Relaxed crystal structures

Cr2O3 (R-3c), relaxed in r2SCAN:
{"group": "R-3c", "cell": {"a": 4.944, "c": 13.641}, "sites": [["Cr", "12c", 0, 0, 0.1531], ["O", "18e", 0.3074, 0, 0.25]]}
